Relaxed structures from a DFT study of interstitial Cu at the intrinsic stacking fault on (111) in BN (F-43m)

They can include metastable forms and reference structures, such as a clean host or a free molecule. Learned potentials proposed many of the starting structures, and made any amorphous part.

A guest at one site (B132CuN132, charge +1), relaxed in r2SCAN:
265
Lattice="7.6573 -4.4209 0 0 8.8419 0 0 0 22.9619" pbc="T T T"
N 3.831 -2.208 1.543
N 6.383 -2.208 1.543
N 0.002 0.003 1.543
N 2.555 0.003 1.543
N 5.107 0.003 1.543
N 1.279 2.213 1.544
N 3.831 2.213 1.543
N 6.383 2.213 1.543
N 0.002 4.424 1.543
N 2.555 4.423 1.543
N 5.107 4.423 1.543
N 1.279 6.634 1.543
B 5.107 -2.945 2.061
B 1.279 -0.734 2.061
B 3.831 -0.734 2.061
B 6.384 -0.734 2.061
B 0.002 1.476 2.062
B 2.555 1.476 2.061
B 5.107 1.476 2.061
B 1.279 3.687 2.062
B 3.831 3.686 2.061
B 6.384 3.687 2.061
B 0.003 5.897 2.061
B 2.555 5.897 2.061
N 5.108 -2.946 3.62
N 1.28 -0.734 3.619
N 3.832 -0.735 3.619
N 6.384 -0.735 3.619
N 0.003 1.476 3.621
N 2.555 1.476 3.62
N 5.108 1.476 3.619
N 1.279 3.687 3.621
N 3.831 3.686 3.619
N 6.384 3.686 3.62
N 0.004 5.897 3.62
N 2.555 5.897 3.62
B 6.384 -3.682 4.136
B 2.556 -1.471 4.135
B 5.108 -1.472 4.134
B 1.279 0.74 4.136
B 3.831 0.739 4.135
B 6.385 0.739 4.134
B 0.003 2.95 4.136
B 2.555 2.949 4.136
B 5.108 2.949 4.135
B 1.279 5.16 4.136
B 3.831 5.158 4.135
B 0.004 7.371 4.135
N 6.384 -3.683 5.699
N 2.556 -1.472 5.697
N 5.108 -1.473 5.695
N 1.279 0.74 5.699
N 3.832 0.739 5.697
N 6.386 0.739 5.695
N 0.003 2.95 5.699
N 2.554 2.949 5.699
N 5.108 2.949 5.697
N 1.28 5.16 5.699
N 3.832 5.157 5.696
N 0.006 7.372 5.696
B 3.832 -2.213 6.206
B 6.384 -2.209 6.21
B 0.004 0.003 6.212
B 2.555 0.003 6.211
B 5.11 0.001 6.206
B 1.278 2.213 6.213
B 3.831 2.213 6.211
B 6.389 2.215 6.206
B 0.003 4.424 6.21
B 2.555 4.422 6.212
B 5.108 4.42 6.211
B 1.282 6.635 6.211
N 6.383 -2.21 7.777
N 0.004 0.004 7.781
N 2.555 0.002 7.776
N 5.112 0 7.766
N 1.277 2.214 7.781
N 3.831 2.213 7.776
N 6.393 2.217 7.766
N 0.003 4.425 7.777
N 2.554 4.422 7.781
N 5.108 4.419 7.779
N 1.283 6.636 7.779
N 3.833 6.624 7.766
B 7.656 -2.943 8.292
B 1.28 -0.732 8.291
B 3.834 -0.749 8.269
B 6.385 -0.735 8.283
B 2.552 1.478 8.291
B 5.121 1.481 8.269
B 1.275 3.689 8.292
B 3.83 3.685 8.291
B 6.387 3.686 8.288
B 0.009 5.901 8.285
B 2.557 5.894 8.289
B 5.107 5.89 8.285
N 3.837 -0.76 9.813
N 5.132 1.484 9.813
N 7.651 -2.942 9.864
N 1.278 -0.73 9.867
N 6.387 -0.736 9.858
N 2.552 1.478 9.868
N 1.272 3.693 9.864
N 3.827 3.685 9.867
N 6.385 3.685 9.863
N 0.013 5.903 9.857
N 2.557 5.896 9.863
N 5.107 5.885 9.857
B 3.862 0.722 10.296
B 2.556 -1.471 10.361
B 5.121 -1.494 10.355
B 7.656 -1.469 10.383
B 1.265 0.747 10.374
B 6.41 0.738 10.355
B 5.107 2.949 10.36
B 2.542 2.958 10.374
B 1.282 5.171 10.381
B 3.828 5.156 10.387
B 6.375 5.152 10.381
B 0.005 7.375 10.387
N 4.107 0.58 11.736
N 2.575 -1.459 11.962
N 5.149 -1.543 11.964
N 7.642 -1.461 11.982
N 6.467 0.739 11.963
N 1.185 0.758 11.955
N 5.107 2.927 11.961
N 2.492 3.021 11.955
N 3.823 5.147 11.981
N 6.348 5.136 11.974
N 1.283 5.203 11.974
N 0.01 7.384 11.981
B 3.911 -0.812 12.33
B 5.215 1.446 12.327
B 7.562 -2.95 12.515
B 1.279 -0.711 12.515
B 6.396 -0.742 12.503
B 3.811 3.675 12.514
B 6.378 3.677 12.51
B 1.234 3.774 12.515
B 0.033 5.925 12.508
B 2.56 5.907 12.51
B 5.098 5.857 12.508
B 2.07 1.755 12.58
Cu 3.497 0.936 13.307
N 7.546 -2.947 14.104
N 1.28 -0.703 14.094
N 6.381 -0.733 14.094
N 2.144 1.713 14.056
N 3.805 3.67 14.094
N 6.363 3.682 14.096
N 1.224 3.786 14.104
N 0.01 5.931 14.099
N 2.549 5.917 14.096
N 5.081 5.874 14.099
N 3.88 -0.784 14.19
N 5.176 1.459 14.192
B 5.144 -1.523 14.642
B 7.63 -1.454 14.63
B 6.447 0.734 14.642
B 7.649 2.967 14.627
B 6.332 5.15 14.634
B 1.262 5.21 14.634
B 3.811 5.161 14.627
B 2.549 -1.466 14.65
B 1.16 0.77 14.65
B 2.469 3.037 14.65
B 5.1 2.952 14.651
B 4.172 0.542 14.91
N 2.546 -1.468 16.201
N 5.124 -1.486 16.209
N 7.656 -1.469 16.191
N 1.258 0.745 16.198
N 6.405 0.732 16.21
N 2.54 2.965 16.198
N 5.1 2.956 16.201
N 7.653 2.957 16.19
N 1.276 5.176 16.197
N 3.822 5.162 16.19
N 6.369 5.155 16.197
N 3.835 0.737 16.272
B 6.39 -2.219 16.731
B 2.528 -0.008 16.735
B 1.269 2.218 16.724
B 3.827 2.241 16.735
B 6.386 2.218 16.725
B 0.015 4.424 16.731
B 2.548 4.436 16.727
B 5.099 4.429 16.727
B 7.645 4.423 16.727
B 1.27 6.638 16.727
B 3.828 6.629 16.725
B 5.158 -0.027 16.779
N 7.653 -4.419 18.278
N 3.829 -2.207 18.275
N 6.387 -2.211 18.281
N 2.546 0.002 18.279
N 5.117 -0.003 18.295
N 1.275 2.215 18.276
N 3.827 2.221 18.279
N 6.381 2.215 18.275
N 0.007 4.422 18.281
N 2.552 4.429 18.278
N 5.102 4.426 18.278
N 1.273 6.637 18.278
B 5.106 -2.945 18.803
B 1.271 -0.734 18.805
B 3.826 -0.738 18.806
B 6.394 -0.74 18.814
B 0.002 1.475 18.804
B 2.549 1.48 18.802
B 5.108 1.482 18.806
B 1.279 3.688 18.804
B 3.827 3.693 18.805
B 6.379 3.689 18.802
B 0.002 5.898 18.803
B 2.551 5.899 18.802
N 5.106 -2.944 20.353
N 1.276 -0.734 20.355
N 3.829 -0.734 20.353
N 6.386 -0.736 20.358
N 0.002 1.476 20.355
N 2.553 1.477 20.352
N 5.106 1.478 20.353
N 1.279 3.687 20.355
N 3.829 3.689 20.355
N 6.381 3.687 20.353
N 0.001 5.898 20.353
N 2.553 5.899 20.353
B 6.382 -3.681 20.876
B 2.552 -1.471 20.877
B 5.107 -1.472 20.877
B 1.277 0.74 20.877
B 3.829 0.74 20.875
B 6.384 0.74 20.877
B 0.004 2.949 20.879
B 2.554 2.951 20.877
B 5.106 2.952 20.877
B 1.278 5.161 20.876
B 3.829 5.162 20.877
B 0 7.371 20.877
N 6.383 -3.681 22.429
N 2.554 -1.471 22.429
N 5.106 -1.471 22.429
N 1.278 0.74 22.43
N 3.83 0.74 22.428
N 6.383 0.74 22.429
N 0.003 2.95 22.431
N 2.554 2.95 22.43
N 5.106 2.95 22.429
N 1.278 5.161 22.429
N 3.83 5.161 22.429
N 0.001 7.371 22.429
B 3.83 -2.208 22.95
B 6.383 -2.208 22.95
B 0.002 0.003 22.95
B 2.554 0.003 22.949
B 5.107 0.003 22.949
B 3.83 2.213 22.949
B 6.383 2.214 22.95
B 0.002 4.424 22.95
B 2.554 4.424 22.95
B 5.107 4.424 22.95
B 1.278 6.634 22.95
B 1.279 2.213 22.951

A guest at one site (B132CuN132, charge +1), relaxed in r2SCAN:
265
Lattice="7.6573 -4.4209 0 0 8.8419 0 0 0 22.9619" pbc="T T T"
N 3.829 -2.21 1.544
N 6.381 -2.21 1.544
N 0 0 1.544
N 2.552 0 1.544
N 5.105 0 1.544
N 1.276 2.211 1.544
N 3.829 2.211 1.544
N 6.381 2.211 1.544
N 0 4.421 1.544
N 2.552 4.421 1.544
N 5.105 4.421 1.544
N 1.276 6.632 1.544
B 5.105 -2.947 2.061
B 1.276 -0.737 2.061
B 3.829 -0.737 2.061
B 6.381 -0.737 2.061
B 0 1.474 2.061
B 2.552 1.474 2.061
B 5.105 1.474 2.061
B 1.276 3.684 2.061
B 3.829 3.684 2.061
B 6.381 3.684 2.061
B 0 5.895 2.061
B 2.552 5.895 2.061
N 5.105 -2.947 3.622
N 1.276 -0.737 3.622
N 3.829 -0.737 3.622
N 6.381 -0.737 3.622
N 0 1.474 3.622
N 2.552 1.474 3.622
N 5.105 1.474 3.622
N 1.276 3.684 3.622
N 3.829 3.684 3.622
N 6.381 3.684 3.622
N 0 5.895 3.622
N 2.552 5.895 3.622
B 6.381 -3.684 4.136
B 2.552 -1.473 4.136
B 5.105 -1.473 4.136
B 1.276 0.737 4.136
B 3.829 0.737 4.136
B 6.381 0.737 4.136
B 0 2.947 4.136
B 2.553 2.947 4.136
B 5.105 2.948 4.136
B 1.276 5.158 4.136
B 3.828 5.158 4.136
B 0 7.368 4.136
N 6.381 -3.684 5.701
N 2.552 -1.473 5.7
N 5.104 -1.473 5.7
N 1.276 0.737 5.701
N 3.829 0.737 5.7
N 6.381 0.736 5.7
N 0 2.947 5.7
N 2.553 2.948 5.7
N 5.105 2.948 5.7
N 1.276 5.157 5.7
N 3.828 5.158 5.7
N 0 7.368 5.701
B 3.828 -2.21 6.212
B 6.38 -2.21 6.212
B 0 0 6.213
B 2.553 0.001 6.212
B 5.105 0 6.212
B 1.277 2.211 6.212
B 3.83 2.211 6.212
B 6.381 2.21 6.212
B 0 4.42 6.212
B 2.552 4.421 6.212
B 5.104 4.421 6.212
B 1.276 6.631 6.212
N 3.827 -2.209 7.779
N 6.379 -2.209 7.78
N 0 0 7.78
N 2.554 0.001 7.78
N 5.105 0 7.78
N 1.278 2.212 7.78
N 3.831 2.212 7.779
N 6.381 2.208 7.78
N 0 4.419 7.779
N 2.552 4.421 7.78
N 5.103 4.422 7.78
N 1.276 6.629 7.78
B 5.1 -2.944 8.288
B 1.279 -0.738 8.286
B 3.831 -0.736 8.291
B 6.379 -0.735 8.291
B 0 1.477 8.286
B 2.557 1.477 8.288
B 5.105 1.472 8.291
B 1.278 3.685 8.291
B 3.827 3.685 8.291
B 6.378 3.683 8.286
B 0 5.889 8.288
B 2.552 5.892 8.291
N 5.098 -2.943 9.856
N 1.282 -0.74 9.855
N 3.833 -0.737 9.864
N 6.379 -0.733 9.864
N 0 1.48 9.855
N 2.56 1.478 9.856
N 5.103 1.47 9.864
N 1.279 3.688 9.864
N 3.824 3.684 9.864
N 6.375 3.681 9.855
N 0 5.886 9.856
N 2.555 5.891 9.864
B 6.368 -3.676 10.348
B 1.289 0.745 10.348
B 0 7.353 10.348
B 2.57 -1.484 10.363
B 5.106 -1.471 10.386
B 3.83 0.735 10.386
B 6.378 0.737 10.386
B 2.551 2.95 10.386
B 5.087 2.937 10.363
B 0 2.968 10.363
B 1.279 5.158 10.386
B 3.828 5.155 10.386
N 6.334 -3.657 11.917
N 1.323 0.764 11.917
N 0 7.315 11.917
N 2.596 -1.499 11.954
N 5.108 -1.468 11.98
N 3.831 0.731 11.98
N 6.375 0.737 11.98
N 5.061 2.922 11.954
N 0 2.998 11.954
N 2.549 2.953 11.98
N 1.282 5.158 11.98
N 3.826 5.152 11.98
B 1.384 -0.799 12.395
B 0 1.598 12.395
B 6.273 3.622 12.395
B 5.087 -2.937 12.504
B 3.849 -0.737 12.515
B 6.371 -0.719 12.515
B 2.57 1.484 12.504
B 5.094 1.456 12.515
B 1.286 3.702 12.515
B 3.808 3.684 12.515
B 0 5.875 12.504
B 2.563 5.877 12.515
Cu 0 0 13.345
N 5.095 -2.941 14.097
N 3.847 -0.743 14.096
N 6.378 -0.717 14.096
N 2.562 1.479 14.097
N 5.09 1.461 14.096
N 1.28 3.704 14.096
N 3.81 3.678 14.096
N 0 5.883 14.097
N 2.567 5.882 14.096
N 1.386 -0.8 14.188
N 0 1.6 14.188
N 6.272 3.621 14.188
B 5.112 -1.463 14.629
B 3.834 0.726 14.629
B 6.369 0.738 14.629
B 2.546 2.958 14.629
B 3.823 5.147 14.629
B 1.289 5.158 14.629
B 6.304 -3.64 14.708
B 2.609 -1.506 14.655
B 1.353 0.781 14.708
B 5.048 2.915 14.655
B 0 3.013 14.655
B 0 7.28 14.708
N 6.37 -3.678 16.218
N 2.574 -1.486 16.209
N 5.11 -1.472 16.189
N 1.287 0.743 16.218
N 3.827 0.732 16.189
N 6.377 0.741 16.189
N 2.547 2.949 16.189
N 5.083 2.935 16.209
N 0 2.972 16.209
N 1.28 5.161 16.189
N 3.83 5.153 16.189
N 0 7.356 16.218
B 3.838 -2.216 16.727
B 6.381 -2.194 16.733
B 0 0 16.729
B 2.566 -0.008 16.733
B 5.105 0 16.718
B 1.276 2.227 16.733
B 3.819 2.205 16.727
B 6.367 2.203 16.733
B 0 4.432 16.727
B 2.552 4.421 16.718
B 5.091 4.413 16.733
B 1.29 6.624 16.733
N 3.835 -2.214 18.277
N 6.382 -2.206 18.278
N 0 0 18.274
N 2.556 -0.003 18.278
N 5.105 0 18.272
N 1.276 2.215 18.278
N 3.822 2.207 18.277
N 6.377 2.209 18.278
N 0 4.428 18.277
N 2.552 4.421 18.272
N 5.101 4.418 18.278
N 1.28 6.63 18.278
B 5.106 -2.948 18.803
B 1.279 -0.738 18.801
B 3.832 -0.739 18.801
B 6.381 -0.733 18.801
B 0 1.477 18.801
B 2.552 1.473 18.803
B 5.101 1.472 18.801
B 1.276 3.688 18.801
B 3.825 3.682 18.801
B 6.379 3.683 18.801
B 0 5.896 18.803
B 2.556 5.893 18.801
N 5.106 -2.948 20.353
N 1.276 -0.737 20.352
N 3.83 -0.737 20.352
N 6.381 -0.735 20.352
N 0 1.474 20.352
N 2.551 1.473 20.353
N 5.103 1.473 20.352
N 1.276 3.686 20.352
N 3.827 3.683 20.352
N 6.381 3.684 20.352
N 0 5.896 20.353
N 2.554 5.894 20.352
B 6.381 -3.684 20.874
B 2.553 -1.474 20.874
B 5.106 -1.474 20.875
B 1.276 0.737 20.874
B 3.828 0.736 20.875
B 6.381 0.738 20.875
B 0 2.948 20.874
B 2.552 2.947 20.875
B 5.104 2.947 20.874
B 1.277 5.159 20.875
B 3.829 5.157 20.875
B 0 7.369 20.874
N 6.381 -3.684 22.429
N 2.553 -1.474 22.428
N 5.105 -1.474 22.429
N 1.276 0.737 22.429
N 3.828 0.737 22.429
N 6.381 0.737 22.429
N 0 2.948 22.428
N 2.552 2.947 22.429
N 5.105 2.947 22.428
N 1.276 5.158 22.429
N 3.829 5.158 22.429
N 0 7.369 22.429
B 3.829 -2.21 22.948
B 6.381 -2.21 22.948
B 0 0 22.949
B 2.552 0 22.948
B 5.105 0 22.948
B 1.276 2.211 22.948
B 3.828 2.211 22.948
B 6.381 2.211 22.948
B 0 4.421 22.948
B 2.552 4.421 22.948
B 5.105 4.421 22.948
B 1.276 6.632 22.948

A guest at one site (B132CuN132, charge +1), relaxed in r2SCAN:
265
Lattice="7.6573 -4.4209 0 0 8.8419 0 0 0 22.9619" pbc="T T T"
N 3.829 -2.211 1.536
N 6.382 -2.211 1.536
N 0.001 -0.001 1.536
N 2.553 -0.001 1.536
N 5.105 0 1.536
N 1.277 2.21 1.536
N 3.829 2.21 1.536
N 6.382 2.21 1.536
N 0.001 4.42 1.536
N 2.553 4.42 1.536
N 5.106 4.42 1.536
N 1.277 6.63 1.536
B 5.106 -2.948 2.049
B 3.829 -0.737 2.049
B 6.382 -0.737 2.049
B 0.001 1.473 2.049
B 2.553 1.473 2.049
B 5.105 1.473 2.049
B 1.277 3.683 2.049
B 3.83 3.684 2.049
B 6.382 3.683 2.049
B 0.001 5.893 2.049
B 2.554 5.894 2.049
B 1.277 8.104 2.049
N 5.107 -2.947 3.612
N 3.829 -0.737 3.613
N 6.381 -0.737 3.613
N 0.002 1.472 3.612
N 2.553 1.473 3.612
N 5.105 1.474 3.613
N 1.278 3.683 3.612
N 3.831 3.684 3.613
N 6.383 3.682 3.613
N 0.001 5.893 3.612
N 2.555 5.894 3.613
N 1.277 8.102 3.613
B 6.383 -3.686 4.122
B 5.104 -1.474 4.123
B 1.278 0.734 4.122
B 3.828 0.737 4.123
B 6.38 0.737 4.123
B 0.001 2.946 4.122
B 2.556 2.947 4.122
B 5.107 2.947 4.125
B 1.278 5.157 4.122
B 3.833 5.158 4.123
B 0.001 7.364 4.123
B 2.554 7.366 4.125
N 5.102 -1.472 5.689
N 1.279 0.732 5.688
N 3.827 0.737 5.691
N 6.379 0.738 5.689
N 0.001 2.946 5.687
N 2.558 2.947 5.688
N 5.108 2.947 5.695
N 1.28 5.157 5.688
N 3.836 5.159 5.69
N 6.384 5.155 5.688
N 0.002 7.361 5.69
N 2.554 7.365 5.695
B 3.83 -2.211 6.206
B 6.377 -2.211 6.19
B 2.554 -0.005 6.202
B 5.099 0.003 6.196
B 7.655 0.004 6.19
B 1.282 2.207 6.19
B 3.834 2.211 6.202
B 6.382 2.209 6.206
B 2.563 4.425 6.192
B 5.111 4.421 6.203
B 1.279 6.626 6.203
B 0.002 8.83 6.192
N 3.831 -2.211 7.784
N 6.373 -2.209 7.754
N 2.555 -0.008 7.776
N 5.094 0.006 7.767
N 7.652 0.006 7.754
N 1.285 2.205 7.757
N 3.836 2.212 7.776
N 6.383 2.209 7.784
N 2.57 4.427 7.756
N 5.114 4.423 7.779
N 1.279 6.623 7.779
N 0.003 8.823 7.756
B 7.653 -2.974 8.223
B 6.354 -0.722 8.238
B 1.297 3.701 8.223
B 3.828 -0.742 8.299
B 2.568 1.465 8.27
B 5.109 1.477 8.299
B 7.656 1.475 8.295
B 3.845 3.689 8.279
B 6.385 3.679 8.296
B 2.558 5.893 8.296
B 5.103 5.894 8.295
B 1.28 8.088 8.279
N 7.609 -2.979 9.763
N 6.333 -0.709 9.833
N 2.598 1.447 9.844
N 1.279 3.741 9.763
N 5.102 -2.946 9.879
N 3.831 -0.746 9.879
N 5.113 1.476 9.879
N 7.654 1.475 9.879
N 3.865 3.697 9.858
N 6.389 3.683 9.878
N 2.557 5.888 9.878
N 1.283 8.067 9.858
B 7.565 -1.421 10.012
B 1.326 0.626 10.348
B 2.673 2.959 10.348
B 5.089 -1.481 10.414
B 3.857 0.72 10.409
B 6.379 0.754 10.414
B 5.129 2.947 10.412
B 7.654 2.938 10.413
B 1.272 5.173 10.395
B 3.835 5.165 10.413
B 6.365 5.154 10.395
B 2.565 7.347 10.412
Cu 1.04 2.346 11.183
N 6.381 -3.678 11.999
N 5.092 -1.472 11.995
N 1.316 0.655 12.031
N 3.849 0.725 11.995
N 6.373 0.747 11.995
N 2.643 2.954 12.031
N 5.124 2.954 11.992
N 1.27 5.154 11.999
N 3.836 5.159 11.992
N 2.556 7.348 11.992
N 0.002 7.361 11.992
N 7.557 -1.416 12.303
B 5.099 -2.941 12.535
B 3.827 -0.75 12.533
B 5.115 1.482 12.533
B 7.648 1.475 12.535
B 3.868 3.699 12.546
B 6.39 3.682 12.533
B 2.558 5.888 12.533
B 1.282 8.063 12.546
B 6.321 -0.703 12.587
B 2.617 1.436 12.573
B 7.569 -2.948 12.66
B 1.232 3.76 12.66
N 5.105 -2.944 14.109
N 3.821 -0.738 14.106
N 2.557 1.471 14.117
N 5.102 1.48 14.106
N 7.654 1.471 14.109
N 3.841 3.691 14.112
N 6.383 3.682 14.106
N 2.555 5.894 14.106
N 1.276 8.091 14.112
N 7.648 -2.969 14.171
N 6.342 -0.715 14.159
N 1.29 3.702 14.171
B 3.833 0.734 14.643
B 5.108 2.949 14.639
B 7.656 2.943 14.64
B 3.832 5.161 14.64
B 2.553 7.364 14.639
B 5.092 -1.469 14.656
B 7.642 -1.465 14.676
B 1.278 0.721 14.655
B 6.37 0.745 14.656
B 2.567 2.953 14.655
B 6.369 5.146 14.663
B 1.28 5.173 14.663
N 5.096 -1.476 16.203
N 7.652 -1.471 16.209
N 1.28 0.733 16.199
N 3.831 0.735 16.193
N 6.379 0.745 16.203
N 2.557 2.946 16.199
N 5.105 2.948 16.193
N 7.655 2.948 16.193
N 1.275 5.167 16.204
N 3.827 5.159 16.193
N 6.372 5.154 16.204
N 2.552 7.367 16.193
B 6.374 -2.212 16.727
B 2.555 -0.002 16.72
B 5.103 0.001 16.723
B 7.654 0.007 16.727
B 1.277 2.209 16.722
B 3.831 2.209 16.72
B 6.38 2.214 16.722
B 2.553 4.423 16.721
B 5.1 4.419 16.723
B 7.655 4.419 16.721
B 1.275 6.636 16.723
B 3.825 6.631 16.722
N 7.656 -4.421 18.272
N 6.378 -2.211 18.275
N 2.553 -0.001 18.271
N 5.104 0 18.273
N 7.656 0.002 18.275
N 1.276 2.21 18.272
N 3.829 2.21 18.271
N 6.38 2.213 18.273
N 2.552 4.421 18.272
N 5.102 4.42 18.273
N 1.275 6.634 18.273
N 3.826 6.63 18.273
B 7.656 -2.948 18.793
B 1.276 -0.736 18.793
B 3.828 -0.737 18.794
B 6.38 -0.736 18.794
B 2.553 1.473 18.792
B 5.105 1.474 18.794
B 7.656 1.476 18.794
B 1.276 3.685 18.793
B 3.828 3.684 18.793
B 6.38 3.685 18.794
B 2.551 5.895 18.794
B 5.102 5.894 18.794
N 1.276 -0.736 20.347
N 3.828 -0.737 20.347
N 6.38 -0.737 20.347
N 0 1.474 20.347
N 2.552 1.473 20.346
N 5.105 1.474 20.347
N 1.276 3.684 20.347
N 3.828 3.684 20.347
N 6.381 3.685 20.347
N 0 5.895 20.348
N 2.552 5.894 20.347
N 5.104 5.894 20.348
B 6.381 -3.684 20.865
B 2.552 -1.474 20.865
B 5.104 -1.474 20.866
B 1.276 0.737 20.865
B 3.828 0.737 20.865
B 6.381 0.737 20.866
B 0 2.947 20.865
B 2.552 2.947 20.865
B 5.104 2.947 20.865
B 1.276 5.158 20.865
B 3.828 5.157 20.866
B 0 7.369 20.866
N 6.381 -3.684 22.422
N 2.552 -1.474 22.422
N 5.105 -1.474 22.422
N 1.276 0.737 22.422
N 3.829 0.737 22.422
N 6.381 0.737 22.422
N 0 2.947 22.422
N 2.552 2.947 22.422
N 5.105 2.947 22.422
N 1.276 5.157 22.422
N 3.829 5.157 22.422
N 0 7.368 22.422
B 3.829 -2.211 22.938
B 6.381 -2.211 22.938
B 0 0 22.938
B 2.553 0 22.938
B 5.105 0 22.938
B 1.276 2.21 22.938
B 3.829 2.21 22.938
B 6.381 2.21 22.938
B 0 4.42 22.938
B 2.553 4.42 22.938
B 5.105 4.421 22.938
B 1.276 6.631 22.938
